Relaxed structures from a DFT study of C6H6 adsorbed on amorphous Si3N4 with 4.3 NH2 and 4.3 NH per nm²

They can include metastable forms and reference structures, such as a clean host or a free molecule. Learned potentials proposed many of the starting structures, and made any amorphous part.

A slab (C6H34N46Si31), relaxed in r2SCAN+rVV10 with the first 39 atoms held:
117
Lattice="10.7284 0 0 0.5929 10.8538 0 0 0 30" pbc="T T F"
H 2.188 4.547 6
H 5.754 2.33 6.18
H 10.494 4.26 6.169
H 3.997 7.335 6.398
H 6.981 8.052 6.418
H 3.483 2.948 6.589
H 6.258 10.457 6.727
H 5.228 4.858 6.786
Si 1.007 4.578 6.898
H 1.956 8.568 7.009
H 10.335 1.802 7.178
N 3.734 6.919 7.282
Si 5.192 1.868 7.478
N 3.711 2.662 7.536
N 8.811 6.255 7.483
H 2.967 10.382 7.474
N 5.474 0.144 7.553
H 8.732 0.884 7.606
H 11.187 8.916 7.608
N 0.959 6.191 7.706
Si 7.428 7.49 7.714
N 8.138 0.096 7.828
Si 4.791 5.75 7.882
Si 2.231 7.385 7.867
N 10.335 8.554 8.019
N 1.193 3.546 8.276
Si 10.277 6.88 8.401
N 3.258 10.443 8.433
Si 10.619 2.415 8.501
N 6.178 6.616 8.522
Si 6.696 0.455 8.708
N 6.376 2.136 8.84
Si 2.89 3.427 8.774
Si 9.291 9.658 8.783
Si 8.696 4.95 8.914
N 7.897 8.588 8.904
N 9.094 3.269 8.985
N 3.942 4.813 9.137
N 2.371 7.853 9.543
Si 2.264 0.795 9.616
N 0.542 1.139 9.561
Si 3.486 9.26 9.63
Si 7.496 3.029 9.838
N 9.8 5.964 9.786
N 7.275 4.741 9.893
N 3.077 2.263 10
N 4.98 8.625 9.998
Si 6.638 8.918 10.04
Si 6.424 6.2 10.217
N 7.103 10.531 10.343
N 9.646 10.528 10.31
Si 3.918 5.096 10.822
N 3.428 10.56 10.809
Si 10.526 0.27 10.895
Si 1.965 7.066 11.1
N 7.03 7.592 11.105
N 5.011 6.282 11.247
N 2.293 5.343 11.271
Si 10.035 5.743 11.446
N 7.786 2.458 11.458
Si 8.428 10.339 11.505
Si 3.655 2.448 11.625
N 4.635 3.792 11.599
Si 4.707 7.943 11.616
N 0.967 9.683 11.604
N 10.523 4.108 11.809
N 0.384 7.049 11.762
N 3.035 7.996 12.134
N 4.742 1.268 12.243
N 10.482 1.357 12.269
Si 9.432 2.774 12.271
Si 4.381 10.704 12.264
Si 1.454 4.257 12.387
Si 10.642 8.576 12.416
N 8.969 8.864 12.355
Si 6.452 1.769 12.542
H 5.091 4.032 12.472
N 8.727 6.025 12.512
Si 7.925 7.515 12.545
N 2.227 2.7 12.591
N 5.257 9.275 12.593
Si 2.148 9.371 12.829
N 7.386 0.384 12.896
Si 1.268 1.397 13.228
H 8.58 5.327 13.232
N 2.945 10.833 13.317
H 5.799 9.119 13.438
H 7.847 10.662 13.716
N 6.2 2.836 13.855
N 9.006 3.213 13.9
N 0.864 8.816 13.871
N 1.534 4.961 13.96
N 7.076 7.695 14.038
H 1.056 5.842 14.092
H 6.879 3.508 14.174
H 6.397 6.995 14.317
H 8.546 2.471 14.417
H 5.35 2.794 14.389
H 9.85 3.447 14.415
H 3.164 7.013 14.581
H 0.967 8.151 14.623
H 1.343 4.333 14.73
N 0.778 1.813 14.838
H 7.662 7.902 14.835
H 4.159 4.823 14.903
H 10.708 1.278 15.158
C 3.931 6.899 15.336
H 1.523 1.679 15.511
C 4.517 5.649 15.508
H 3.905 8.957 15.951
C 4.353 7.98 16.102
C 5.533 5.479 16.443
H 5.996 4.508 16.577
C 5.361 7.808 17.045
C 5.952 6.56 17.214
H 5.691 8.647 17.646
H 6.74 6.428 17.947

A slab (C6H34N46Si31), relaxed in r2SCAN+rVV10 with the first 39 atoms held:
117
Lattice="10.7284 0 0 0.5929 10.8538 0 0 0 30" pbc="T T F"
H 2.188 4.547 6
H 5.754 2.33 6.18
H 10.494 4.26 6.169
H 3.997 7.335 6.398
H 6.981 8.052 6.418
H 3.483 2.948 6.589
H 6.258 10.457 6.727
H 5.228 4.858 6.786
Si 1.007 4.578 6.898
H 1.956 8.568 7.009
H 10.335 1.802 7.178
N 3.734 6.919 7.282
Si 5.192 1.868 7.478
N 3.711 2.662 7.536
N 8.811 6.255 7.483
H 2.967 10.382 7.474
N 5.474 0.144 7.553
H 8.732 0.884 7.606
H 11.187 8.916 7.608
N 0.959 6.191 7.706
Si 7.428 7.49 7.714
N 8.138 0.096 7.828
Si 4.791 5.75 7.882
Si 2.231 7.385 7.867
N 10.335 8.554 8.019
N 1.193 3.546 8.276
Si 10.277 6.88 8.401
N 3.258 10.443 8.433
Si 10.619 2.415 8.501
N 6.178 6.616 8.522
Si 6.696 0.455 8.708
N 6.376 2.136 8.84
Si 2.89 3.427 8.774
Si 9.291 9.658 8.783
Si 8.696 4.95 8.914
N 7.897 8.588 8.904
N 9.094 3.269 8.985
N 3.942 4.813 9.137
N 2.371 7.853 9.543
Si 2.255 0.797 9.612
N 0.535 1.138 9.559
Si 3.471 9.264 9.64
Si 7.496 3.03 9.844
N 9.789 5.977 9.785
N 7.279 4.75 9.905
N 3.074 2.261 9.995
N 4.974 8.644 9.991
Si 6.624 8.932 10.008
Si 6.405 6.203 10.217
N 7.104 10.533 10.341
N 9.654 10.514 10.304
Si 3.922 5.074 10.827
N 3.393 10.565 10.816
Si 10.531 0.26 10.899
Si 2 7.066 11.114
N 6.937 7.641 11.145
N 4.996 6.274 11.227
N 2.306 5.333 11.294
Si 10.042 5.754 11.44
N 7.787 2.456 11.46
Si 8.436 10.296 11.488
Si 3.643 2.437 11.624
N 4.637 3.772 11.607
Si 4.782 7.947 11.627
N 0.958 9.669 11.619
N 10.507 4.113 11.778
N 0.408 7.036 11.759
N 3.079 8.012 12.142
N 4.72 1.245 12.235
N 10.475 1.351 12.267
Si 9.438 2.765 12.264
N 8.964 8.816 12.315
Si 4.326 10.701 12.284
Si 1.424 4.232 12.367
Si 10.638 8.55 12.415
Si 6.436 1.743 12.529
H 5.096 3.988 12.49
N 8.758 6.045 12.539
N 2.203 2.689 12.574
Si 7.89 7.495 12.566
N 5.22 9.281 12.7
Si 2.132 9.343 12.85
H 6.182 9.574 12.849
N 7.276 0.28 12.856
H 8.41 5.251 13.063
Si 1.255 1.386 13.269
N 2.907 10.814 13.341
H 7.59 0.01 13.775
N 6.241 2.849 13.812
N 9.08 3.218 13.908
N 0.85 8.773 13.874
N 1.292 4.826 14.001
N 6.988 7.445 14.012
H 7.073 3.321 14.147
H 0.928 5.77 14.068
H 6.14 7.952 14.201
H 9.848 3.77 14.281
H 8.926 2.441 14.542
H 2.16 4.784 14.524
H 5.615 2.585 14.559
H 0.947 8.096 14.617
H 7.254 6.814 14.749
N 0.82 1.656 14.909
H 0.751 2.612 15.23
H 4.904 10.313 15.398
H 1.341 1.093 15.563
H 7.279 9.638 15.581
C 5.019 0.095 15.918
C 6.95 10.578 16.011
H 3.554 1.592 16.39
C 4.594 1.297 16.474
C 7.273 0.563 16.641
H 8.319 0.279 16.696
C 5.505 2.129 17.119
C 6.846 1.765 17.195
H 5.172 3.065 17.551
H 7.557 2.418 17.687

A slab (C6H34N46Si31), relaxed in r2SCAN+rVV10 with the first 39 atoms held:
117
Lattice="10.7284 0 0 0.5929 10.8538 0 0 0 30" pbc="T T F"
H 2.188 4.547 6
H 5.754 2.33 6.18
H 10.494 4.26 6.169
H 3.997 7.335 6.398
H 6.981 8.052 6.418
H 3.483 2.948 6.589
H 6.258 10.457 6.727
H 5.228 4.858 6.786
Si 1.007 4.578 6.898
H 1.956 8.568 7.009
H 10.335 1.802 7.178
N 3.734 6.919 7.282
Si 5.192 1.868 7.478
N 3.711 2.662 7.536
N 8.811 6.255 7.483
H 2.967 10.382 7.474
N 5.474 0.144 7.553
H 8.732 0.884 7.606
H 11.187 8.916 7.608
N 0.959 6.191 7.706
Si 7.428 7.49 7.714
N 8.138 0.096 7.828
Si 4.791 5.75 7.882
Si 2.231 7.385 7.867
N 10.335 8.554 8.019
N 1.193 3.546 8.276
Si 10.277 6.88 8.401
N 3.258 10.443 8.433
Si 10.619 2.415 8.501
N 6.178 6.616 8.522
Si 6.696 0.455 8.708
N 6.376 2.136 8.84
Si 2.89 3.427 8.774
Si 9.291 9.658 8.783
Si 8.696 4.95 8.914
N 7.897 8.588 8.904
N 9.094 3.269 8.985
N 3.942 4.813 9.137
N 2.371 7.853 9.543
Si 2.264 0.795 9.616
N 0.542 1.139 9.56
Si 3.486 9.26 9.63
Si 7.496 3.029 9.838
N 9.8 5.965 9.786
N 7.275 4.741 9.894
N 3.077 2.263 10
N 4.98 8.625 9.996
Si 6.638 8.918 10.04
Si 6.424 6.201 10.217
N 7.103 10.531 10.343
N 9.647 10.528 10.31
Si 3.918 5.095 10.823
N 3.429 10.56 10.808
Si 10.527 0.27 10.894
Si 1.966 7.066 11.1
N 7.028 7.594 11.107
N 5.01 6.282 11.246
N 2.293 5.342 11.273
Si 10.035 5.743 11.446
N 7.786 2.458 11.458
Si 8.429 10.339 11.505
Si 3.655 2.448 11.625
N 4.635 3.792 11.6
Si 4.708 7.944 11.614
N 0.967 9.683 11.603
N 10.522 4.108 11.809
N 0.385 7.049 11.762
N 3.036 7.996 12.132
N 4.742 1.268 12.243
N 10.482 1.356 12.268
Si 9.433 2.774 12.27
Si 4.382 10.704 12.263
Si 1.453 4.256 12.388
Si 10.643 8.576 12.415
N 8.97 8.864 12.354
Si 6.452 1.77 12.542
H 5.09 4.028 12.475
N 8.728 6.027 12.514
Si 7.925 7.517 12.547
N 2.227 2.699 12.591
N 5.257 9.276 12.593
Si 2.148 9.37 12.828
N 7.387 0.384 12.896
Si 1.269 1.396 13.228
H 8.575 5.326 13.23
N 2.946 10.832 13.316
H 5.804 9.122 13.435
H 7.849 10.661 13.715
N 6.2 2.846 13.846
N 9.01 3.21 13.901
N 0.865 8.815 13.87
N 1.53 4.957 13.963
N 7.08 7.702 14.041
H 1.04 5.83 14.101
H 6.896 3.494 14.18
H 6.4 7.008 14.33
H 8.564 2.462 14.421
H 5.369 2.777 14.408
H 9.854 3.455 14.41
H 3.163 6.969 14.53
H 0.972 8.148 14.62
H 1.351 4.322 14.73
N 0.781 1.81 14.839
H 7.671 7.918 14.834
H 4.208 4.831 15.02
H 10.712 1.275 15.161
C 3.905 6.923 15.317
H 1.529 1.673 15.509
C 4.518 5.703 15.585
H 3.803 9.013 15.804
C 4.271 8.059 16.029
C 5.505 5.618 16.563
H 5.989 4.67 16.771
C 5.248 7.973 17.016
C 5.867 6.755 17.28
H 5.532 8.856 17.577
H 6.632 6.69 18.044

A slab (C6H34N46Si31), relaxed in r2SCAN+rVV10 with the first 39 atoms held:
117
Lattice="10.7284 0 0 0.5929 10.8538 0 0 0 30" pbc="T T F"
H 2.188 4.547 6
H 5.754 2.33 6.18
H 10.494 4.26 6.169
H 3.997 7.335 6.398
H 6.981 8.052 6.418
H 3.483 2.948 6.589
H 6.258 10.457 6.727
H 5.228 4.858 6.786
Si 1.007 4.578 6.898
H 1.956 8.568 7.009
H 10.335 1.802 7.178
N 3.734 6.919 7.282
Si 5.192 1.868 7.478
N 3.711 2.662 7.536
N 8.811 6.255 7.483
H 2.967 10.382 7.474
N 5.474 0.144 7.553
H 8.732 0.884 7.606
H 11.187 8.916 7.608
N 0.959 6.191 7.706
Si 7.428 7.49 7.714
N 8.138 0.096 7.828
Si 4.791 5.75 7.882
Si 2.231 7.385 7.867
N 10.335 8.554 8.019
N 1.193 3.546 8.276
Si 10.277 6.88 8.401
N 3.258 10.443 8.433
Si 10.619 2.415 8.501
N 6.178 6.616 8.522
Si 6.696 0.455 8.708
N 6.376 2.136 8.84
Si 2.89 3.427 8.774
Si 9.291 9.658 8.783
Si 8.696 4.95 8.914
N 7.897 8.588 8.904
N 9.094 3.269 8.985
N 3.942 4.813 9.137
N 2.371 7.853 9.543
Si 2.258 0.795 9.614
N 0.537 1.137 9.562
Si 3.486 9.26 9.629
Si 7.496 3.03 9.837
N 9.805 5.958 9.787
N 7.272 4.739 9.887
N 3.074 2.262 9.998
N 4.98 8.628 10.005
Si 6.641 8.913 10.042
Si 6.428 6.2 10.216
N 7.099 10.53 10.344
N 9.642 10.518 10.318
Si 3.916 5.103 10.82
N 3.42 10.559 10.807
Si 10.521 0.268 10.898
Si 1.958 7.071 11.103
N 7.048 7.585 11.093
N 5.014 6.284 11.248
N 2.29 5.349 11.268
Si 10.033 5.742 11.45
N 7.787 2.463 11.458
Si 8.42 10.338 11.513
Si 3.65 2.45 11.621
N 4.63 3.795 11.597
Si 4.702 7.943 11.62
N 0.959 9.682 11.615
N 10.531 4.114 11.837
N 11.103 7.056 11.766
N 3.032 7.993 12.145
N 4.737 1.271 12.239
N 10.479 1.357 12.27
Si 9.432 2.777 12.277
Si 4.377 10.705 12.255
Si 1.469 4.265 12.399
Si 10.628 8.579 12.43
N 8.949 8.866 12.385
Si 6.447 1.776 12.54
H 5.073 4.05 12.47
N 8.706 6.007 12.497
N 2.224 2.695 12.585
Si 7.915 7.503 12.553
N 5.27 9.281 12.581
Si 2.142 9.366 12.836
N 7.385 0.396 12.898
Si 1.267 1.398 13.224
H 8.627 5.344 13.26
N 2.944 10.831 13.316
H 5.674 9.107 13.494
H 7.824 10.675 13.714
N 6.204 2.821 13.875
N 8.999 3.201 13.909
N 0.86 8.816 13.881
N 1.622 4.981 13.958
N 7.043 7.6 14.035
H 1.302 5.933 14.064
H 6.875 3.521 14.151
H 5.3 2.903 14.311
H 8.528 2.455 14.411
H 9.846 3.409 14.431
H 6.527 6.803 14.378
H 0.961 8.14 14.624
H 1.352 4.412 14.748
N 0.781 1.821 14.834
H 7.435 8.12 14.806
H 4.502 0.637 15.14
H 10.73 1.267 15.169
H 1.536 1.723 15.503
H 3.732 9.551 15.783
C 5.529 10.716 15.762
H 6.848 0.821 15.89
C 4.758 9.617 16.127
C 6.853 10.81 16.177
C 5.312 8.612 16.913
C 7.41 9.8 16.958
H 4.713 7.755 17.197
C 6.638 8.703 17.327
H 8.443 9.87 17.278
H 7.069 7.917 17.936

A slab (C6H34N46Si31), relaxed in r2SCAN+rVV10 with the first 39 atoms held:
117
Lattice="10.7284 0 0 0.5929 10.8538 0 0 0 30" pbc="T T F"
H 2.188 4.547 6
H 5.754 2.33 6.18
H 10.494 4.26 6.169
H 3.997 7.335 6.398
H 6.981 8.052 6.418
H 3.483 2.948 6.589
H 6.258 10.457 6.727
H 5.228 4.858 6.786
Si 1.007 4.578 6.898
H 1.956 8.568 7.009
H 10.335 1.802 7.178
N 3.734 6.919 7.282
Si 5.192 1.868 7.478
N 3.711 2.662 7.536
N 8.811 6.255 7.483
H 2.967 10.382 7.474
N 5.474 0.144 7.553
H 8.732 0.884 7.606
H 11.187 8.916 7.608
N 0.959 6.191 7.706
Si 7.428 7.49 7.714
N 8.138 0.096 7.828
Si 4.791 5.75 7.882
Si 2.231 7.385 7.867
N 10.335 8.554 8.019
N 1.193 3.546 8.276
Si 10.277 6.88 8.401
N 3.258 10.443 8.433
Si 10.619 2.415 8.501
N 6.178 6.616 8.522
Si 6.696 0.455 8.708
N 6.376 2.136 8.84
Si 2.89 3.427 8.774
Si 9.291 9.658 8.783
Si 8.696 4.95 8.914
N 7.897 8.588 8.904
N 9.094 3.269 8.985
N 3.942 4.813 9.137
N 2.371 7.853 9.543
Si 2.265 0.796 9.617
N 0.543 1.138 9.557
Si 3.487 9.26 9.628
Si 7.497 3.028 9.838
N 9.794 5.971 9.784
N 7.275 4.74 9.894
N 3.067 2.269 10.012
N 4.982 8.624 9.993
Si 6.64 8.919 10.039
Si 6.424 6.199 10.217
N 7.104 10.532 10.343
N 9.649 10.529 10.309
Si 3.92 5.09 10.825
N 3.435 10.559 10.805
Si 10.529 0.272 10.893
Si 1.969 7.06 11.099
N 7.025 7.594 11.109
N 5.011 6.279 11.245
N 2.299 5.336 11.286
Si 10.032 5.745 11.44
N 7.791 2.455 11.457
Si 8.432 10.34 11.504
Si 3.65 2.451 11.639
N 4.636 3.789 11.603
Si 4.715 7.942 11.61
N 0.971 9.682 11.599
N 10.52 4.11 11.782
N 0.387 7.047 11.759
N 3.04 7.994 12.13
N 4.745 1.269 12.248
N 10.489 1.358 12.265
Si 9.44 2.776 12.273
N 8.974 8.863 12.35
Si 4.387 10.703 12.261
Si 1.429 4.251 12.397
Si 10.647 8.575 12.41
Si 6.459 1.769 12.537
H 5.123 4.008 12.467
N 8.726 6.026 12.509
Si 7.929 7.518 12.546
N 2.23 2.71 12.627
N 5.262 9.273 12.59
Si 2.153 9.371 12.822
N 7.39 0.382 12.898
Si 1.268 1.39 13.247
H 8.588 5.333 13.237
N 2.955 10.828 13.31
H 5.805 9.118 13.435
H 7.845 10.653 13.711
N 6.215 2.879 13.82
N 9.05 3.233 13.904
N 0.87 8.814 13.865
N 1.292 4.908 13.986
N 7.094 7.708 14.048
H 1.045 5.884 14.063
H 6.987 3.426 14.176
H 6.442 6.993 14.347
H 9.9 3.573 14.353
H 3.221 6.932 14.359
H 8.713 2.461 14.468
H 5.493 2.683 14.495
H 4.39 4.788 14.643
H 0.969 8.153 14.621
H 1.988 4.661 14.672
H 7.698 7.937 14.827
N 0.749 1.722 14.855
H 10.739 1.102 15.165
C 3.911 6.809 15.184
C 4.579 5.598 15.34
H 1.498 1.673 15.535
H 3.666 8.816 15.91
C 4.172 7.865 16.05
C 5.51 5.441 16.363
H 6.043 4.504 16.477
C 5.096 7.707 17.077
C 5.765 6.496 17.233
H 5.301 8.528 17.754
H 6.49 6.377 18.03

A slab (C6H34N46Si31), relaxed in r2SCAN+rVV10 with the first 39 atoms held:
117
Lattice="10.7284 0 0 0.5929 10.8538 0 0 0 30" pbc="T T F"
H 2.188 4.547 6
H 5.754 2.33 6.18
H 10.494 4.26 6.169
H 3.997 7.335 6.398
H 6.981 8.052 6.418
H 3.483 2.948 6.589
H 6.258 10.457 6.727
H 5.228 4.858 6.786
Si 1.007 4.578 6.898
H 1.956 8.568 7.009
H 10.335 1.802 7.178
N 3.734 6.919 7.282
Si 5.192 1.868 7.478
N 3.711 2.662 7.536
N 8.811 6.255 7.483
H 2.967 10.382 7.474
N 5.474 0.144 7.553
H 8.732 0.884 7.606
H 11.187 8.916 7.608
N 0.959 6.191 7.706
Si 7.428 7.49 7.714
N 8.138 0.096 7.828
Si 4.791 5.75 7.882
Si 2.231 7.385 7.867
N 10.335 8.554 8.019
N 1.193 3.546 8.276
Si 10.277 6.88 8.401
N 3.258 10.443 8.433
Si 10.619 2.415 8.501
N 6.178 6.616 8.522
Si 6.696 0.455 8.708
N 6.376 2.136 8.84
Si 2.89 3.427 8.774
Si 9.291 9.658 8.783
Si 8.696 4.95 8.914
N 7.897 8.588 8.904
N 9.094 3.269 8.985
N 3.942 4.813 9.137
N 2.371 7.853 9.543
Si 2.262 0.796 9.616
N 0.541 1.135 9.557
Si 3.485 9.262 9.631
Si 7.498 3.029 9.838
N 9.795 5.969 9.783
N 7.275 4.741 9.893
N 3.078 2.262 9.999
N 4.98 8.627 9.999
Si 6.639 8.918 10.039
Si 6.425 6.201 10.216
N 7.104 10.531 10.343
N 9.65 10.519 10.314
Si 3.923 5.091 10.825
N 3.424 10.561 10.811
Si 10.53 0.267 10.898
Si 1.965 7.061 11.103
N 7.032 7.592 11.102
N 5.013 6.281 11.247
N 2.298 5.336 11.285
Si 10.025 5.748 11.438
N 7.793 2.461 11.458
Si 8.429 10.334 11.507
Si 3.651 2.448 11.627
N 4.637 3.788 11.602
Si 4.709 7.943 11.615
N 0.963 9.68 11.619
N 10.507 4.115 11.79
N 11.108 7.046 11.759
N 3.038 7.985 12.142
N 4.739 1.271 12.251
N 10.495 1.36 12.263
Si 9.442 2.762 12.269
Si 4.377 10.705 12.269
Si 1.425 4.236 12.368
Si 10.638 8.57 12.425
N 8.962 8.86 12.372
Si 6.457 1.769 12.541
H 5.114 4.007 12.472
N 8.723 6.027 12.512
N 2.215 2.699 12.582
Si 7.915 7.515 12.552
N 5.26 9.279 12.588
Si 2.147 9.355 12.838
N 7.39 0.385 12.89
H 8.537 5.32 13.211
Si 1.274 1.382 13.26
N 2.942 10.817 13.326
H 5.76 9.114 13.456
H 7.887 10.679 13.726
N 6.229 2.884 13.825
N 9.087 3.189 13.923
N 0.872 8.78 13.876
N 1.294 4.841 14
N 7.038 7.639 14.036
H 0.957 5.795 14.059
H 7.047 3.337 14.214
H 9.849 3.747 14.3
H 6.464 6.855 14.318
H 8.961 2.386 14.531
H 5.489 2.712 14.487
H 2.149 4.77 14.538
H 1.002 8.069 14.58
H 7.566 7.97 14.834
N 0.835 1.611 14.908
H 0.647 2.552 15.221
H 1.475 1.158 15.544
H 9.954 10.666 15.461
H 7.189 0.996 15.765
C 9.146 10.207 16.022
C 7.335 0.008 16.189
H 10.27 8.433 16.448
C 9.322 8.941 16.573
C 6.889 10.249 16.882
H 5.939 10.758 16.995
C 8.289 8.332 17.279
C 7.068 8.982 17.427
H 8.433 7.346 17.707
H 6.259 8.504 17.966

A slab (H28N46Si31), relaxed in r2SCAN+rVV10 with the first 39 atoms held:
105
Lattice="10.7284 0 0 0.5929 10.8538 0 0 0 30" pbc="T T F"
H 2.188 4.547 6
H 5.754 2.33 6.18
H 10.494 4.26 6.169
H 3.997 7.335 6.398
H 6.981 8.052 6.418
H 3.483 2.948 6.589
H 6.258 10.457 6.727
H 5.228 4.858 6.786
Si 1.007 4.578 6.898
H 1.956 8.568 7.009
H 10.335 1.802 7.178
N 3.734 6.919 7.282
Si 5.192 1.868 7.478
N 3.711 2.662 7.536
N 8.811 6.255 7.483
H 2.967 10.382 7.474
N 5.474 0.144 7.553
H 8.732 0.884 7.606
H 11.187 8.916 7.608
N 0.959 6.191 7.706
Si 7.428 7.49 7.714
N 8.138 0.096 7.828
Si 4.791 5.75 7.882
Si 2.231 7.385 7.867
N 10.335 8.554 8.019
N 1.193 3.546 8.276
Si 10.277 6.88 8.401
N 3.258 10.443 8.433
Si 10.619 2.415 8.501
N 6.178 6.616 8.522
Si 6.696 0.455 8.708
N 6.376 2.136 8.84
Si 2.89 3.427 8.774
Si 9.291 9.658 8.783
Si 8.696 4.95 8.914
N 7.897 8.588 8.904
N 9.094 3.269 8.985
N 3.942 4.813 9.137
N 2.371 7.853 9.543
Si 2.261 0.795 9.616
N 0.539 1.137 9.561
Si 3.485 9.261 9.629
Si 7.496 3.029 9.838
N 9.802 5.961 9.787
N 7.274 4.74 9.891
N 3.077 2.261 9.997
N 4.979 8.625 9.998
Si 6.638 8.917 10.039
Si 6.423 6.199 10.215
N 7.101 10.53 10.344
N 9.644 10.519 10.315
Si 3.916 5.098 10.822
N 3.426 10.559 10.807
Si 10.524 0.268 10.897
Si 1.963 7.069 11.102
N 7.036 7.589 11.099
N 5.012 6.283 11.248
N 2.291 5.347 11.267
Si 10.04 5.742 11.448
N 7.787 2.461 11.458
Si 8.424 10.337 11.51
Si 3.653 2.448 11.621
N 4.632 3.793 11.596
Si 4.701 7.944 11.614
N 0.964 9.683 11.612
N 10.531 4.113 11.827
N 11.11 7.055 11.761
N 3.034 7.995 12.14
N 4.741 1.269 12.238
N 10.479 1.356 12.268
Si 9.434 2.776 12.273
Si 4.378 10.706 12.261
Si 1.467 4.262 12.396
Si 10.637 8.577 12.423
N 8.959 8.863 12.375
Si 6.449 1.775 12.541
H 5.078 4.03 12.475
N 8.728 6.022 12.512
Si 7.921 7.507 12.541
N 2.224 2.695 12.582
N 5.262 9.277 12.586
Si 2.145 9.367 12.838
N 7.384 0.389 12.897
Si 1.269 1.397 13.224
H 8.587 5.32 13.23
N 2.945 10.832 13.315
H 5.776 9.122 13.446
H 7.856 10.675 13.723
N 6.196 2.847 13.847
N 9.006 3.208 13.905
N 0.86 8.813 13.877
N 1.601 4.968 13.961
N 7.038 7.641 14.034
H 1.235 5.9 14.09
H 6.897 3.487 14.184
H 6.389 6.895 14.256
H 8.552 2.459 14.417
H 5.35 2.807 14.391
H 9.852 3.437 14.418
H 0.973 8.141 14.621
H 1.374 4.369 14.743
N 0.781 1.817 14.834
H 7.626 7.805 14.841
H 10.716 1.276 15.159
H 1.531 1.686 15.503
